Relaxed structures from a DFT study of these cases:
- MoCl5 adsorbed on a full inhibitor layer of trimethoxy(propyl)silane (bound by Si(nPr)(OMe)3 → SiC5H13O2* + CH2O* + ½ H2; 2.0 per nm²) on bare W(110)
- the reaction MoCl5 → MoCl4* + Cl* at a full inhibitor layer of trimethoxy(propyl)silane (bound by Si(nPr)(OMe)3 → SiC5H13O2* + CH2O* + ½ H2; 2.0 per nm²) on bare W(110)
- MoCl5 adsorbed on a full inhibitor layer of trimethoxy(propyl)silane (bound by Si(nPr)(OMe)3 → SiC5H13O2* + CH2O* + ½ H2; 2.0 per nm²), less one molecule per cell, on bare W(110)
- the reaction MoCl5 → MoCl4* + Cl* at a full inhibitor layer of trimethoxy(propyl)silane (bound by Si(nPr)(OMe)3 → SiC5H13O2* + CH2O* + ½ H2; 2.0 per nm²), less one molecule per cell, on bare W(110)

They can include metastable forms and reference structures, such as a clean host or a free molecule. Learned potentials proposed many of the starting structures, and made any amorphous part.

A slab (C18Cl5H45MoO9Si3W84, net moment 0.7 μB), relaxed in r2SCAN+rVV10 with the first 42 atoms held:
165
Lattice="12.9382 0 0 -5.9863 11.47 0 0 0 27.5" pbc="T T F"
W 3.862 0.273 6
W 11.586 0.819 6
W 6.373 1.365 6
W 1.159 1.912 6
W 8.883 2.458 6
W 3.669 3.004 6
W -1.545 3.55 6
W 6.179 4.096 6
W 0.965 4.643 6
W 8.69 5.189 6
W 3.476 5.735 6
W -1.738 6.281 6
W 5.986 6.827 6
W 0.772 7.374 6
W 8.497 7.92 6
W 3.283 8.466 6
W -1.931 9.012 6
W 5.793 9.558 6
W 0.579 10.104 6
W -4.635 10.651 6
W 3.09 11.197 6
W 0 0 8.235
W 7.724 0.546 8.235
W 2.51 1.092 8.235
W 10.235 1.639 8.235
W 5.021 2.185 8.235
W -0.193 2.731 8.235
W 7.531 3.277 8.235
W 2.317 3.823 8.235
W 10.042 4.37 8.235
W 4.828 4.916 8.235
W -0.386 5.462 8.235
W 7.338 6.008 8.235
W 2.124 6.554 8.235
W -3.09 7.101 8.235
W 4.635 7.647 8.235
W -0.579 8.193 8.235
W 7.145 8.739 8.235
W 1.931 9.285 8.235
W -3.283 9.832 8.235
W 4.441 10.378 8.235
W -0.772 10.924 8.235
W 8.874 2.466 10.443
W -1.933 9.003 10.448
W 5.784 9.564 10.449
W -4.625 10.651 10.397
W 3.874 0.275 10.476
W 11.579 0.828 10.463
W 6.382 1.374 10.477
W 1.175 1.936 10.493
W 3.686 2.989 10.481
W -1.52 3.561 10.492
W 6.185 4.095 10.499
W 0.986 4.637 10.484
W 8.673 5.188 10.491
W 3.476 5.715 10.495
W -1.75 6.273 10.454
W 5.954 6.829 10.484
W 0.783 7.351 10.464
W 8.487 7.903 10.467
W 3.281 8.477 10.519
W 0.581 10.1 10.473
W 3.075 11.198 10.469
W -0.561 8.158 12.548
W 7.742 0.552 12.573
W 10.185 1.637 12.617
W 9.985 4.352 12.645
W 7.164 8.758 12.588
W -3.315 9.837 12.582
W -0.79 10.894 12.636
W -5.926 11.413 12.551
W 2.498 1.082 12.681
W 5.06 2.106 12.68
W -0.189 2.775 12.688
W 4.828 4.965 12.657
W 7.308 6.031 12.715
W 2.027 6.559 12.674
W -3.076 7.16 12.673
W 4.585 7.659 12.719
W 1.914 9.342 12.728
W 4.496 10.437 12.732
W 7.508 3.296 12.781
W 2.341 3.753 12.813
W -0.473 5.406 12.753
O 11.534 1.815 14.148
O -2.001 9.926 14.209
C 11.698 0.409 14.303
O 8.541 6.604 14.334
C -1.935 8.487 14.309
C 7.435 7.443 14.449
H -0.102 0.254 14.498
H -0.848 8.24 14.586
H 7.73 8.538 14.574
O 4.869 1.934 14.819
O 2.582 0.653 14.908
Cl 3.784 4.697 14.916
O 7.58 3.382 14.971
Mo 1.199 4.698 14.999
Cl 1.755 6.975 15.009
Si 3.921 9.531 14.98
O 2.203 9.595 14.982
Cl -1.024 5.485 15.135
O 4.499 7.929 15.059
H 6.63 0.986 15.25
Si 3.158 2.22 15.153
Si 9.29 3.671 15.156
H -2.487 8.131 15.184
H -4.445 10.399 15.249
H 11.303 0.142 15.273
H 6.804 7.162 15.285
H 5.151 0.06 15.648
C 5.619 1.047 15.656
H 9.583 1.3 15.65
H 5.708 3.718 15.69
H 0.296 9.667 15.721
C -3.94 11.171 15.831
C 6.714 4.018 15.921
H 6.826 5.099 15.856
Cl 0.439 2.652 16.077
H 5.226 6.289 16.06
C 1.316 9.715 16.1
C 9.776 2.2 16.244
O 9.238 4.926 16.24
C 4.689 7.202 16.286
H 10.857 2.233 16.4
H -3.131 10.719 16.404
H 1.333 0.195 16.488
H 6.412 9.6 16.553
H 1.481 10.676 16.593
H 5.654 1.437 16.675
H 3.731 6.939 16.739
C 4.298 10.13 16.743
H 1.474 8.902 16.811
H 6.982 3.698 16.927
H 3.794 11.082 16.921
C 3.371 2.595 17.007
H 5.284 7.798 16.973
H 4.403 2.954 17.094
H 6.126 11.243 17.06
H 2.756 3.461 17.249
C 5.769 10.217 17.195
C 9.978 5.13 17.423
H -2.547 6.142 17.421
H 3.767 9.411 17.381
H 8.241 1.367 17.538
H -2.124 4.432 17.528
Cl 1.434 5.364 17.462
C 9.048 2.108 17.602
H 3.696 0.633 17.925
H 8.556 3.047 17.857
H 2.078 1.287 18.136
C 3.136 1.557 18.106
H 9.32 5.027 18.293
H 10.5 0.811 18.57
C 5.984 9.819 18.652
C 9.985 1.754 18.753
H 5.685 8.784 18.835
H 10.752 2.522 18.871
H 7.033 9.92 18.94
H 5.393 10.448 19.321
C 3.536 2.135 19.46
H 4.6 2.39 19.478
H 9.445 1.666 19.698
H 2.973 3.048 19.662
H 3.348 1.427 20.27

A slab (C18Cl5H45MoO9Si3W84), relaxed in r2SCAN+rVV10 with the first 42 atoms held:
165
Lattice="12.9382 0 0 -5.9863 11.47 0 0 0 27.5" pbc="T T F"
W 3.862 0.273 6
W 11.586 0.819 6
W 6.373 1.365 6
W 1.159 1.912 6
W 8.883 2.458 6
W 3.669 3.004 6
W -1.545 3.55 6
W 6.179 4.096 6
W 0.965 4.643 6
W 8.69 5.189 6
W 3.476 5.735 6
W -1.738 6.281 6
W 5.986 6.827 6
W 0.772 7.374 6
W 8.497 7.92 6
W 3.283 8.466 6
W -1.931 9.012 6
W 5.793 9.558 6
W 0.579 10.104 6
W -4.635 10.651 6
W 3.09 11.197 6
W 0 0 8.235
W 7.724 0.546 8.235
W 2.51 1.092 8.235
W 10.235 1.639 8.235
W 5.021 2.185 8.235
W -0.193 2.731 8.235
W 7.531 3.277 8.235
W 2.317 3.823 8.235
W 10.042 4.37 8.235
W 4.828 4.916 8.235
W -0.386 5.462 8.235
W 7.338 6.008 8.235
W 2.124 6.554 8.235
W -3.09 7.101 8.235
W 4.635 7.647 8.235
W -0.579 8.193 8.235
W 7.145 8.739 8.235
W 1.931 9.285 8.235
W -3.283 9.832 8.235
W 4.441 10.378 8.235
W -0.772 10.924 8.235
W -4.626 10.638 10.414
W 3.876 0.276 10.476
W 11.577 0.826 10.459
W 6.379 1.378 10.484
W 1.166 1.924 10.47
W 8.874 2.47 10.45
W 3.683 2.995 10.477
W -1.52 3.557 10.471
W 6.171 4.077 10.475
W 0.974 4.649 10.476
W 8.669 5.196 10.474
W 3.483 5.73 10.49
W -1.733 6.275 10.452
W 5.971 6.838 10.505
W 0.791 7.362 10.462
W 8.505 7.913 10.476
W 3.29 8.478 10.52
W -1.93 8.999 10.465
W 5.787 9.561 10.45
W 0.584 10.106 10.474
W 3.074 11.203 10.475
W 7.735 0.567 12.587
W 10.195 1.645 12.624
W 9.996 4.395 12.613
W 7.259 5.961 12.607
W -0.545 8.148 12.556
W -3.283 9.87 12.599
W -0.771 10.92 12.646
W -5.925 11.407 12.553
W 2.491 1.085 12.685
W 4.999 2.157 12.71
W -0.175 2.76 12.66
W 2.308 3.772 12.695
W 4.813 4.957 12.708
W 2.052 6.575 12.682
W -3.049 7.128 12.718
W 4.624 7.682 12.744
W 7.179 8.768 12.725
W 1.919 9.345 12.726
W 4.484 10.452 12.723
W 7.52 3.309 12.777
W -0.462 5.414 12.763
O 8.223 7.135 14.01
O 11.548 1.877 14.16
O -1.992 9.92 14.233
C 11.682 0.466 14.294
C -1.917 8.479 14.31
H -0.125 0.285 14.488
H -0.832 8.223 14.591
C 7.628 8.2 14.787
O 2.544 0.844 14.912
O 4.735 2.082 14.854
O 7.676 3.441 14.981
Cl 4.087 4.86 15.039
Cl 1.874 6.879 15.035
O 2.151 9.551 14.953
Si 3.873 9.593 14.98
H 6.519 1.109 15.136
Si 9.348 3.952 15.073
Mo 1.598 4.516 15.06
O 4.514 8.031 15.108
Cl -0.708 5.319 15.194
H -2.469 8.104 15.18
H -4.557 10.619 15.157
H 11.273 0.189 15.254
H 6.862 7.769 15.42
H -4.529 8.675 15.381
Si 3.051 2.375 15.487
H 5.067 0.158 15.563
C 5.532 1.145 15.6
H 0.226 9.72 15.618
H 6.671 5.111 15.673
O 9.23 5.421 15.849
C -3.956 11.285 15.772
H 10.01 1.752 15.916
H 5.885 3.546 15.966
C 6.827 4.069 15.952
C 1.231 9.725 16.035
Cl 0.552 2.602 16.19
H 5.477 6.575 16.203
H -3.13 10.727 16.211
C 9.989 2.743 16.376
C 4.771 7.382 16.368
H 1.412 0.263 16.545
H 1.415 10.685 16.523
H 5.633 1.47 16.635
H 11.037 2.988 16.569
H 6.319 9.869 16.612
C 4.177 10.315 16.716
H 3.853 6.966 16.787
H 1.334 8.914 16.757
H 3.652 11.273 16.795
H 7.299 4.027 16.93
H -2.808 6.834 17.025
H 11.941 0.028 17.107
C 9.693 5.834 17.114
H 5.213 8.096 17.055
C 5.628 10.46 17.228
C 3.47 2.331 17.342
H 4.412 2.893 17.422
H 3.625 9.641 17.385
H -2.475 5.172 17.519
Cl 1.959 5.215 17.494
H 8.31 2.053 17.559
H 4.131 0.263 17.721
C 9.222 2.645 17.704
H 2.739 2.991 17.806
H 8.859 5.888 17.823
H 8.89 3.624 18.055
C 3.573 1.068 18.208
H 2.569 0.674 18.389
H 10.419 1.031 18.517
C 5.801 10.071 18.693
C 10.074 2.023 18.805
H 5.538 9.026 18.869
H 10.961 2.634 18.991
H 6.834 10.214 19.018
H 5.162 10.677 19.338
H 5.258 1.735 19.401
C 4.232 1.386 19.547
H 9.521 1.93 19.742
H 3.688 2.178 20.066
H 4.265 0.51 20.198

A slab (C18H45O9Si3W84), relaxed in r2SCAN+rVV10 with the first 42 atoms held:
159
Lattice="12.9382 0 0 -5.9863 11.47 0 0 0 27.5" pbc="T T F"
W 3.862 0.273 6
W 11.586 0.819 6
W 6.373 1.365 6
W 1.159 1.912 6
W 8.883 2.458 6
W 3.669 3.004 6
W -1.545 3.55 6
W 6.179 4.096 6
W 0.965 4.643 6
W 8.69 5.189 6
W 3.476 5.735 6
W -1.738 6.281 6
W 5.986 6.827 6
W 0.772 7.374 6
W 8.497 7.92 6
W 3.283 8.466 6
W -1.931 9.012 6
W 5.793 9.558 6
W 0.579 10.104 6
W -4.635 10.651 6
W 3.09 11.197 6
W 0 0 8.235
W 7.724 0.546 8.235
W 2.51 1.092 8.235
W 10.235 1.639 8.235
W 5.021 2.185 8.235
W -0.193 2.731 8.235
W 7.531 3.277 8.235
W 2.317 3.823 8.235
W 10.042 4.37 8.235
W 4.828 4.916 8.235
W -0.386 5.462 8.235
W 7.338 6.008 8.235
W 2.124 6.554 8.235
W -3.09 7.101 8.235
W 4.635 7.647 8.235
W -0.579 8.193 8.235
W 7.145 8.739 8.235
W 1.931 9.285 8.235
W -3.283 9.832 8.235
W 4.441 10.378 8.235
W -0.772 10.924 8.235
W 0.953 4.645 10.438
W 0.803 7.381 10.446
W -4.629 10.639 10.422
W 3.874 0.275 10.488
W 11.568 0.82 10.476
W 6.381 1.372 10.489
W 1.153 1.92 10.481
W 8.871 2.47 10.472
W 3.667 2.987 10.473
W -1.533 3.54 10.463
W 6.166 4.081 10.471
W 8.681 5.198 10.478
W 3.481 5.736 10.476
W -1.732 6.28 10.46
W 5.987 6.846 10.481
W 8.51 7.916 10.486
W 3.296 8.493 10.501
W -1.929 9.001 10.477
W 5.784 9.56 10.463
W 0.58 10.106 10.491
W 3.073 11.204 10.487
W 7.737 0.543 12.621
W 10.059 4.398 12.632
W 4.808 4.933 12.607
W -0.386 5.417 12.617
W 7.289 5.972 12.592
W 2.101 6.522 12.586
W -0.54 8.117 12.599
W -3.279 9.867 12.629
W 6.988 11.389 12.578
W 2.46 1.085 12.684
W 10.204 1.638 12.664
W 5.024 2.18 12.707
W -0.209 2.767 12.68
W 2.317 3.816 12.684
W -3.038 7.137 12.75
W 4.611 7.64 12.715
W 7.176 8.776 12.726
W 1.928 9.307 12.74
W -0.778 10.932 12.668
W 7.528 3.316 12.756
W 4.447 10.428 12.773
O 8.237 7.065 14.075
O 11.605 1.837 14.232
C 11.67 0.412 14.346
C -1.943 8.542 14.343
O -2.042 9.985 14.295
H 12.793 0.157 14.523
H -0.844 8.305 14.606
Si 3.047 2.774 14.826
C 7.575 8.148 14.783
O 2.583 1.096 14.906
O 4.755 2.39 14.879
O 4.37 7.698 14.946
Si 3.791 9.313 14.903
O 7.628 3.663 14.977
Si 9.357 3.902 15.048
O 2.073 9.06 14.999
H -2.48 8.149 15.213
H 11.239 0.127 15.3
H 6.77 7.716 15.375
H 8.305 8.656 15.419
H 5.737 4.246 15.47
H 6.969 5.535 15.62
H 2.782 6.525 15.612
H 0.241 9.786 15.571
H -4.343 10.891 15.591
H 4.944 0.51 15.741
H 6.406 1.541 15.727
H 4.393 5.787 15.653
H 9.612 1.567 15.847
C 6.754 4.477 15.774
H -1.52 5.855 15.787
C 3.841 6.709 15.823
C 5.325 1.527 15.868
H 1.214 4.865 15.9
C 1.278 9.84 15.897
H 1.589 10.891 15.874
C 1.939 0.402 15.962
O 9.43 5.277 16.017
H 6.344 9.916 16.136
H 1.054 0.947 16.307
C 9.813 2.543 16.302
H 10.893 2.57 16.489
H 0.533 3.436 16.61
C 2.695 3.444 16.564
C -2.27 5.66 16.57
C 4.235 9.91 16.649
C 1.351 4.158 16.725
H 3.967 10.969 16.739
H 2.635 0.275 16.797
H 3.508 4.143 16.801
H 6.899 4.235 16.828
H 5.072 1.905 16.863
H 3.966 7.041 16.858
H 1.379 9.443 16.91
C 5.713 9.709 17.007
H -1.866 4.888 17.237
H -2.418 6.573 17.154
H 5.885 8.653 17.238
H 2.779 2.638 17.305
H 7.989 2.424 17.447
H 3.604 9.392 17.383
C 9.041 2.681 17.62
H 12.055 0.164 17.934
H 9.045 3.725 17.947
C 1.231 4.88 18.06
H 0.268 5.386 18.162
H 2.018 5.635 18.159
C 6.175 10.573 18.174
H 7.223 10.384 18.42
H 9.539 0.748 18.49
C 9.587 1.808 18.745
H 10.634 2.049 18.947
H 1.341 4.187 18.898
H 5.578 10.382 19.07
H 9.026 1.953 19.672

A slab (C18H45O9Si3W84), relaxed in r2SCAN+rVV10 with the first 42 atoms held:
159
Lattice="12.9382 0 0 -5.9863 11.47 0 0 0 27.5" pbc="T T F"
W 3.862 0.273 6
W 11.586 0.819 6
W 6.373 1.365 6
W 1.159 1.912 6
W 8.883 2.458 6
W 3.669 3.004 6
W -1.545 3.55 6
W 6.179 4.096 6
W 0.965 4.643 6
W 8.69 5.189 6
W 3.476 5.735 6
W -1.738 6.281 6
W 5.986 6.827 6
W 0.772 7.374 6
W 8.497 7.92 6
W 3.283 8.466 6
W -1.931 9.012 6
W 5.793 9.558 6
W 0.579 10.104 6
W -4.635 10.651 6
W 3.09 11.197 6
W 0 0 8.235
W 7.724 0.546 8.235
W 2.51 1.092 8.235
W 10.235 1.639 8.235
W 5.021 2.185 8.235
W -0.193 2.731 8.235
W 7.531 3.277 8.235
W 2.317 3.823 8.235
W 10.042 4.37 8.235
W 4.828 4.916 8.235
W -0.386 5.462 8.235
W 7.338 6.008 8.235
W 2.124 6.554 8.235
W -3.09 7.101 8.235
W 4.635 7.647 8.235
W -0.579 8.193 8.235
W 7.145 8.739 8.235
W 1.931 9.285 8.235
W -3.283 9.832 8.235
W 4.441 10.378 8.235
W -0.772 10.924 8.235
W 0.951 4.64 10.438
W 0.803 7.381 10.446
W -4.623 10.645 10.416
W 3.871 0.273 10.487
W 11.589 0.813 10.46
W 6.375 1.36 10.481
W 1.151 1.923 10.479
W 8.871 2.466 10.475
W 3.667 2.985 10.471
W -1.552 3.526 10.491
W 6.174 4.101 10.481
W 8.692 5.192 10.488
W 3.481 5.732 10.468
W -1.74 6.28 10.465
W 5.977 6.834 10.467
W 8.496 7.906 10.482
W 3.295 8.493 10.499
W -1.928 9.003 10.472
W 5.784 9.56 10.465
W 0.58 10.106 10.492
W 3.08 11.206 10.502
W 7.716 0.508 12.635
W 10.088 4.431 12.641
W 4.809 4.919 12.598
W -0.357 5.421 12.6
W 2.12 6.52 12.575
W -0.537 8.12 12.603
W 7.178 8.75 12.614
W -3.306 9.833 12.629
W 6.966 11.409 12.569
W 2.459 1.079 12.679
W 10.201 1.634 12.737
W 5.008 2.157 12.697
W -0.2 2.759 12.688
W 7.49 3.281 12.652
W 2.321 3.813 12.692
W 7.347 6.025 12.71
W -3.052 7.173 12.732
W 4.593 7.623 12.691
W 1.935 9.291 12.748
W -0.788 10.916 12.672
W 4.454 10.406 12.794
O 11.683 1.902 14.326
O -2.04 9.986 14.283
C 11.725 0.472 14.385
O 8.527 6.558 14.408
C -1.949 8.539 14.356
H -0.103 0.197 14.545
C 7.403 7.389 14.48
H -0.843 8.307 14.602
H 7.68 8.479 14.648
Si 9.2 2.7 14.817
Si 3.082 2.775 14.825
O 2.567 1.105 14.899
O 4.788 2.383 14.901
O 7.573 3.228 14.881
O 9.975 4.229 14.869
O 4.398 7.626 14.918
Si 3.831 9.251 14.911
O 2.116 9.003 15.028
H -2.469 8.176 15.248
H 11.263 0.131 15.307
H 6.263 4.738 15.265
H 6.711 7.078 15.263
H -1.004 4.641 15.362
H 4.385 5.674 15.509
H 4.847 0.439 15.644
H 2.811 6.474 15.618
H -4.256 10.852 15.603
H 6.364 1.373 15.718
H 0.285 9.649 15.686
C 5.282 1.422 15.84
C 7.056 4.205 15.792
C -2.008 4.754 15.784
C 3.887 6.608 15.771
H 1.578 10.842 15.847
H 1.17 4.752 15.937
H -2.227 5.814 15.927
C 1.336 9.777 15.94
C 1.991 0.377 15.969
H 6.428 9.85 16.049
H 7.839 4.911 16.075
H 1.091 0.879 16.342
H 9.168 0.882 16.401
C 9.526 1.911 16.502
H 0.567 3.233 16.53
H 10.616 1.831 16.602
C 2.716 3.409 16.578
H 6.647 3.7 16.667
C 1.32 4.008 16.727
H -2.068 4.224 16.737
C 4.353 9.734 16.675
H 2.712 0.278 16.786
H 3.472 4.166 16.821
H 4.093 6.87 16.814
H 5.034 1.748 16.856
C 5.853 9.531 16.926
H 4.088 10.771 16.893
H 6.062 8.462 17.033
H 1.522 9.439 16.963
H 2.858 2.602 17.308
H 3.775 9.134 17.391
H 7.856 2.342 17.8
C 8.939 2.5 17.789
H 9.083 3.585 17.833
H 6.19 11.357 18.04
C 1.071 4.636 18.092
H 0.064 5.054 18.167
C 6.353 10.282 18.154
H 1.782 5.446 18.279
H 7.421 10.119 18.321
H 1.192 3.904 18.896
H 9.407 0.776 19.02
C 9.552 1.86 19.03
H 10.629 2.044 19.068
H 5.819 9.965 19.054
H 9.111 2.252 19.95

A slab (C18H45O9Si3W84), relaxed in r2SCAN+rVV10 with the first 42 atoms held:
159
Lattice="12.9382 0 0 -5.9863 11.47 0 0 0 27.5" pbc="T T F"
W 3.862 0.273 6
W 11.586 0.819 6
W 6.373 1.365 6
W 1.159 1.912 6
W 8.883 2.458 6
W 3.669 3.004 6
W -1.545 3.55 6
W 6.179 4.096 6
W 0.965 4.643 6
W 8.69 5.189 6
W 3.476 5.735 6
W -1.738 6.281 6
W 5.986 6.827 6
W 0.772 7.374 6
W 8.497 7.92 6
W 3.283 8.466 6
W -1.931 9.012 6
W 5.793 9.558 6
W 0.579 10.104 6
W -4.635 10.651 6
W 3.09 11.197 6
W 0 0 8.235
W 7.724 0.546 8.235
W 2.51 1.092 8.235
W 10.235 1.639 8.235
W 5.021 2.185 8.235
W -0.193 2.731 8.235
W 7.531 3.277 8.235
W 2.317 3.823 8.235
W 10.042 4.37 8.235
W 4.828 4.916 8.235
W -0.386 5.462 8.235
W 7.338 6.008 8.235
W 2.124 6.554 8.235
W -3.09 7.101 8.235
W 4.635 7.647 8.235
W -0.579 8.193 8.235
W 7.145 8.739 8.235
W 1.931 9.285 8.235
W -3.283 9.832 8.235
W 4.441 10.378 8.235
W -0.772 10.924 8.235
W 0.953 4.645 10.439
W 0.803 7.381 10.446
W -4.629 10.639 10.422
W 3.874 0.275 10.487
W 11.568 0.82 10.475
W 6.381 1.372 10.489
W 1.152 1.921 10.481
W 8.871 2.47 10.472
W 3.666 2.987 10.473
W -1.533 3.54 10.463
W 6.167 4.081 10.471
W 8.681 5.198 10.479
W 3.481 5.736 10.476
W -1.732 6.28 10.462
W 5.987 6.846 10.482
W 8.51 7.916 10.486
W 3.296 8.493 10.501
W -1.929 9.001 10.476
W 5.784 9.56 10.463
W 0.58 10.106 10.49
W 3.073 11.204 10.487
W 7.737 0.543 12.62
W 10.058 4.399 12.634
W 4.807 4.932 12.608
W -0.384 5.417 12.62
W 7.289 5.972 12.592
W 2.102 6.523 12.585
W -0.539 8.117 12.6
W -3.279 9.867 12.628
W 6.987 11.389 12.577
W 2.46 1.083 12.683
W 10.204 1.637 12.664
W 5.023 2.181 12.706
W -0.209 2.767 12.68
W 2.318 3.816 12.685
W 4.61 7.64 12.715
W 7.175 8.776 12.728
W 1.927 9.308 12.74
W -0.778 10.932 12.667
W 7.528 3.317 12.756
W -3.038 7.138 12.75
W 4.447 10.428 12.773
O 8.234 7.069 14.073
O 11.603 1.836 14.231
C 11.667 0.41 14.343
C -1.943 8.544 14.343
O -2.042 9.987 14.294
H 12.792 0.156 14.519
H -0.844 8.308 14.606
Si 3.045 2.768 14.827
C 7.572 8.148 14.785
O 2.582 1.088 14.901
O 4.754 2.389 14.879
Si 3.787 9.312 14.902
O 7.624 3.663 14.977
Si 9.351 3.912 15.049
O 4.354 7.692 14.951
O 2.068 9.066 14.998
H -2.48 8.153 15.213
H 11.24 0.125 15.299
H 6.767 7.713 15.376
H 8.301 8.655 15.422
H 5.731 4.24 15.472
H 2.747 6.504 15.547
H 6.958 5.533 15.618
H 0.239 9.798 15.57
H -4.325 10.871 15.585
H 4.937 0.51 15.746
H 6.41 1.524 15.699
H 4.364 5.787 15.673
C 6.747 4.475 15.773
H -1.544 5.884 15.796
C 3.793 6.703 15.809
C 5.332 1.523 15.861
H 9.626 1.581 15.854
C 1.277 9.85 15.895
H 1.59 10.9 15.87
C 1.937 0.389 15.954
H 1.122 4.78 15.972
O 9.41 5.288 16.015
H 6.342 9.912 16.128
H 1.038 0.921 16.285
C 9.822 2.56 16.305
H 10.903 2.596 16.485
H 0.516 3.273 16.588
C 2.676 3.41 16.57
C -2.297 5.683 16.574
C 4.234 9.917 16.645
H 3.972 10.978 16.729
H 2.623 0.28 16.799
C 1.291 4.032 16.754
H 3.444 4.159 16.805
H 6.896 4.236 16.828
H 3.863 7.043 16.847
H 5.103 1.909 16.86
H 1.377 9.455 16.909
C 5.712 9.709 17.001
H -1.891 4.914 17.244
H -2.456 6.595 17.157
H 5.878 8.652 17.232
H 2.82 2.603 17.3
H 3.603 9.408 17.384
H 8.005 2.434 17.461
C 9.056 2.696 17.626
H 12.07 0.163 17.922
H 9.057 3.74 17.953
C 1.117 4.659 18.132
H 0.135 5.121 18.249
C 6.18 10.571 18.165
H 1.872 5.432 18.299
H 7.227 10.374 18.412
H 9.565 0.764 18.494
C 9.613 1.826 18.748
H 10.662 2.068 18.94
H 1.234 3.913 18.923
H 5.582 10.389 19.062
H 9.061 1.971 19.68

A slab (C18Cl5H45MoO9Si3W84), relaxed in r2SCAN+rVV10 with the first 42 atoms held:
165
Lattice="12.9382 0 0 -5.9863 11.47 0 0 0 27.5" pbc="T T F"
W 3.862 0.273 6
W 11.586 0.819 6
W 6.373 1.365 6
W 1.159 1.912 6
W 8.883 2.458 6
W 3.669 3.004 6
W -1.545 3.55 6
W 6.179 4.096 6
W 0.965 4.643 6
W 8.69 5.189 6
W 3.476 5.735 6
W -1.738 6.281 6
W 5.986 6.827 6
W 0.772 7.374 6
W 8.497 7.92 6
W 3.283 8.466 6
W -1.931 9.012 6
W 5.793 9.558 6
W 0.579 10.104 6
W -4.635 10.651 6
W 3.09 11.197 6
W 0 0 8.235
W 7.724 0.546 8.235
W 2.51 1.092 8.235
W 10.235 1.639 8.235
W 5.021 2.185 8.235
W -0.193 2.731 8.235
W 7.531 3.277 8.235
W 2.317 3.823 8.235
W 10.042 4.37 8.235
W 4.828 4.916 8.235
W -0.386 5.462 8.235
W 7.338 6.008 8.235
W 2.124 6.554 8.235
W -3.09 7.101 8.235
W 4.635 7.647 8.235
W -0.579 8.193 8.235
W 7.145 8.739 8.235
W 1.931 9.285 8.235
W -3.283 9.832 8.235
W 4.441 10.378 8.235
W -0.772 10.924 8.235
W -4.635 10.641 10.388
W 3.884 0.269 10.474
W 11.569 0.82 10.469
W 6.383 1.375 10.473
W 1.176 1.92 10.48
W 8.876 2.478 10.46
W 3.682 2.99 10.464
W -1.54 3.559 10.483
W 6.187 4.098 10.491
W 0.986 4.634 10.469
W 8.684 5.187 10.515
W 3.477 5.71 10.486
W -1.757 6.288 10.483
W 5.96 6.841 10.475
W 0.774 7.356 10.454
W 8.488 7.903 10.475
W 3.281 8.474 10.529
W -1.939 9.003 10.451
W 5.779 9.569 10.46
W 0.577 10.086 10.485
W 3.083 11.217 10.465
W 7.736 0.541 12.589
W 2.486 1.036 12.633
W 10.198 1.631 12.644
W 4.842 4.97 12.602
W 7.168 8.76 12.608
W -3.314 9.846 12.561
W -0.782 10.902 12.621
W 6.985 11.385 12.566
W 5.031 2.141 12.692
W -0.184 2.719 12.671
W 10.012 4.309 12.734
W -0.387 5.386 12.679
W 7.294 6.034 12.706
W 2.067 6.53 12.703
W -3.08 7.169 12.691
W 4.617 7.719 12.713
W -0.581 8.095 12.666
W 1.965 9.37 12.653
W 7.488 3.296 12.753
W 2.334 3.703 12.801
W 4.463 10.424 12.819
O 11.539 1.842 14.19
O -1.994 9.92 14.183
C 11.719 0.442 14.337
O 8.515 6.565 14.35
H -0.064 0.293 14.482
C 7.407 7.421 14.457
Cl 1.157 8.022 14.467
C -1.915 8.488 14.45
Cl 3.172 5.33 14.566
H 7.709 8.501 14.627
O 4.837 2.038 14.818
Mo 0.89 4.403 14.771
Cl -1.567 5.154 14.804
O 2.541 0.856 14.895
H -2.867 8.161 14.896
Si 3.13 2.415 15.039
O 7.337 3.358 14.953
Si 9.047 3.434 15.166
O 4.287 7.876 15.182
H -1.18 8.292 15.24
Si 4.057 9.573 15.22
H 11.391 0.173 15.331
H 6.556 1.041 15.337
H 5.533 4.244 15.28
H 6.738 7.123 15.261
H -4.1 10.466 15.396
H 9.347 1.004 15.623
H 5.046 0.158 15.676
C 5.531 1.137 15.695
C 6.5 4.189 15.765
O 2.545 10.044 15.765
H 6.94 5.177 15.869
C -3.778 11.372 15.903
H 7.046 10.092 16.11
C 9.474 1.921 16.202
H 5.008 6.206 16.162
O 9.08 4.642 16.302
H 10.541 2.004 16.436
Cl 0.196 2.703 16.381
C 4.42 7.093 16.384
H 1.406 0.311 16.512
H -2.906 11.147 16.517
H 5.528 1.546 16.706
H 3.436 6.788 16.75
C 3.284 3.061 16.828
H 6.412 3.739 16.756
Cl 0.879 5.909 16.768
C 5.027 10.034 16.803
H 4.274 3.53 16.867
H 0.849 9.896 16.891
H 2.572 3.875 16.975
H 6.67 8.631 16.967
C 1.923 9.718 16.998
C 6.503 9.713 16.975
H 4.875 11.105 16.979
H 4.934 7.661 17.154
H 2.055 8.665 17.266
H 7.811 1.159 17.358
H -2.148 4.115 17.398
C 9.946 4.811 17.41
H -2.588 5.825 17.397
C 8.64 1.857 17.502
H 4.456 9.567 17.617
H 8.18 2.825 17.718
H 2.3 10.348 17.809
H 3.832 1.282 17.988
C 3.145 2.132 18.043
H 2.135 1.722 18.068
H 9.381 4.666 18.336
C 7.081 10.297 18.259
H 6.954 11.384 18.283
H -4.793 10.076 18.37
H 9.842 0.429 18.63
C 9.448 1.442 18.728
H 10.301 2.11 18.873
H 6.565 9.89 19.132
C 3.401 2.909 19.33
H 4.412 3.327 19.344
H 2.697 3.74 19.415
H 8.837 1.475 19.633
H 3.289 2.274 20.211
